Relaxed crystal structures

Hf6Zr2N (Fm-3m), relaxed in r2SCAN:
{"group": "Fm-3m", "cell": {"a": 9.01}, "sites": [["Hf", "24e", 0.2503, 0, 0], ["Zr", "8c", 0.25, 0.25, 0.25], ["N", "4a", 0, 0, 0]]}

Hf6BiN2 (P-31m), relaxed in r2SCAN:
{"group": "P-31m", "cell": {"a": 5.608, "c": 12.648}, "sites": [["Hf", "6k", 0.3435, 0, 0.198], ["Hf", "6k", 0.6554, 0, 0.3991], ["N", "4h", "1/3", "2/3", 0.298], ["Bi", "2c", "1/3", "2/3", 0]]}

Hf6Sb2N (P21212), relaxed in r2SCAN:
{"group": "P2_12_12", "cell": {"a": 5.446, "b": 5.358, "c": 12.708}, "sites": [["Hf", "4c", 0.3112, 0.273, 0.0607], ["Hf", "4c", 0.8078, 0.2226, 0.1846], ["Hf", "4c", 0.2565, 0.254, 0.3307], ["Sb", "4c", 0.7513, 0.2478, 0.4173], ["N", "2a", 0, 0, 0.0648]]}

Hf6NTe2 (P21212), relaxed in r2SCAN:
{"group": "P2_12_12", "cell": {"a": 5.356, "b": 5.239, "c": 14.237}, "sites": [["Hf", "4c", 0.3112, 0.2724, 0.0531], ["Hf", "4c", 0.8098, 0.2362, 0.1683], ["Hf", "4c", 0.2609, 0.2529, 0.2928], ["Te", "4c", 0.7561, 0.2481, 0.3835], ["N", "2a", 0, 0, 0.0604]]}

Hf6NTe2 (P21), relaxed in r2SCAN:
{"group": "P2_1", "cell": {"a": 11.285, "b": 5.21, "c": 14.118, "beta": 93.76}, "sites": [["Hf", "2a", 0.8036, 0.2569, 0.8066], ["Hf", "2a", 0.9169, 0.2402, 0.0225], ["Hf", "2a", 0.0336, 0.2408, 0.2285], ["Hf", "2a", 0.9611, 0.243, 0.6429], ["Hf", "2a", 0.0857, 0.2389, 0.8536], ["Hf", "2a", 0.1964, 0.2398, 0.0622], ["Hf", "2a", 0.2796, 0.2484, 0.3118], ["Hf", "2a", 0.3769, 0.2756, 0.9131], ["Hf", "2a", 0.4543, 0.25, 0.1371], ["Hf", "2a", 0.5161, 0.2546, 0.7392], ["Hf", "2a", 0.6408, 0.2579, 0.975], ["Hf", "2a", 0.7269, 0.2731, 0.1907], ["Te", "2a", 0.0691, 0.2435, 0.4371], ["Te", "2a", 0.7001, 0.248, 0.5976], ["Te", "2a", 0.2471, 0.273, 0.7035], ["Te", "2a", 0.5381, 0.2561, 0.3456], ["N", "2a", 0.0575, -0.0131, 0.1065], ["N", "2a", 0.2303, -0.0007, 0.934]]}

Hf6NTe2 (P21212), no spin, relaxed in r2SCAN:
{"group": "P2_12_12", "cell": {"a": 5.395, "b": 5.251, "c": 14.187}, "sites": [["Hf", "4c", 0.3172, 0.2753, 0.0599], ["Hf", "4c", 0.8079, 0.2218, 0.1655], ["Hf", "4c", 0.2804, 0.2729, 0.2843], ["Te", "4c", 0.7696, 0.2332, 0.3803], ["N", "2a", 0, 0, 0.8186]]}

Hf6N2Te (C2221), relaxed in r2SCAN:
{"group": "C222_1", "cell": {"a": 5.372, "b": 22.361, "c": 5.279}, "sites": [["Hf", "8c", 0.3046, 0.2129, 0.0361], ["Hf", "8c", 0.8031, 0.1448, 0.9645], ["Hf", "8c", 0.2809, 0.0714, 0.0146], ["Te", "4a", 0.7742, 0, 0], ["N", "4b", 0, 0.785, 0.25], ["N", "4b", 0, 0.6349, 0.25]]}

Hf6BiN2 (C2221), relaxed in r2SCAN:
{"group": "C222_1", "cell": {"a": 5.42, "b": 22.464, "c": 5.264}, "sites": [["Hf", "8c", 0.3136, 0.213, 0.0257], ["Hf", "8c", 0.8111, 0.1455, 0.9738], ["Hf", "8c", 0.2866, 0.0722, 0.0081], ["Bi", "4a", 0.7847, 0, 0], ["N", "4b", 0, 0.7845, 0.25], ["N", "4b", 0, 0.6362, 0.25]]}

Hf6SbN2 (C2221), relaxed in r2SCAN:
{"group": "C222_1", "cell": {"a": 5.392, "b": 22.249, "c": 5.244}, "sites": [["Hf", "8c", 0.3128, 0.2125, 0.0262], ["Hf", "8c", 0.8101, 0.1442, 0.9739], ["Hf", "8c", 0.2846, 0.07, 0.0074], ["Sb", "4a", 0.7857, 0, 0], ["N", "4b", 0, 0.7849, 0.25], ["N", "4b", 0, 0.6355, 0.25]]}

Hf6N2Po (C2221), relaxed in r2SCAN:
{"group": "C222_1", "cell": {"a": 5.449, "b": 22.64, "c": 5.257}, "sites": [["Hf", "8c", 0.3139, 0.2136, 0.0273], ["Hf", "8c", 0.8114, 0.1466, 0.9724], ["Hf", "8c", 0.2885, 0.0741, 0.01], ["Po", "4a", 0.7761, 0, 0], ["N", "4b", 0, 0.7845, 0.25], ["N", "4b", 0, 0.6364, 0.25]]}

Hf6N2Po (C2221), relaxed in PBEsol:
{"group": "C222_1", "cell": {"a": 5.419, "b": 22.492, "c": 5.205}, "sites": [["Hf", "8c", 0.3157, 0.2133, 0.0249], ["Hf", "8c", 0.8133, 0.1464, 0.9763], ["Hf", "8c", 0.2923, 0.0745, 0.0071], ["Po", "4a", 0.7811, 0, 0], ["N", "4b", 0, 0.7844, 0.25], ["N", "4b", 0, 0.6378, 0.25]]}

Hf6N2Po (P21212), relaxed in r2SCAN:
{"group": "P2_12_12", "cell": {"a": 5.434, "b": 5.233, "c": 24.301}, "sites": [["Hf", "4c", 0.319, 0.2733, 0.0335], ["Hf", "4c", 0.8179, 0.2272, 0.1003], ["Hf", "4c", 0.3178, 0.2708, 0.1672], ["Hf", "4c", 0.8152, 0.2315, 0.2318], ["Hf", "4c", 0.3168, 0.2576, 0.2979], ["Hf", "4c", 0.7629, 0.2485, 0.3691], ["Po", "4c", 0.2575, 0.2509, 0.4289], ["N", "2a", 0, 0, 0.0329], ["N", "2a", 0, 0, 0.9007], ["N", "2a", 0, 0, 0.1653], ["N", "2a", 0, 0, 0.7664]]}

Hf6N2Po (C2221), relaxed in r2SCAN:
{"group": "C222_1", "cell": {"a": 5.553, "b": 22.544, "c": 5.196}, "sites": [["Hf", "8c", 0.3374, 0.2148, -0.0046], ["Hf", "8c", 0.8294, 0.1475, -0.0001], ["Hf", "8c", 0.3005, 0.0746, 1.0014], ["Po", "4a", 0.7808, 0, 0], ["N", "4b", 0, 0.7861, 0.25], ["N", "4b", 0, 0.3638, 0.25]]}
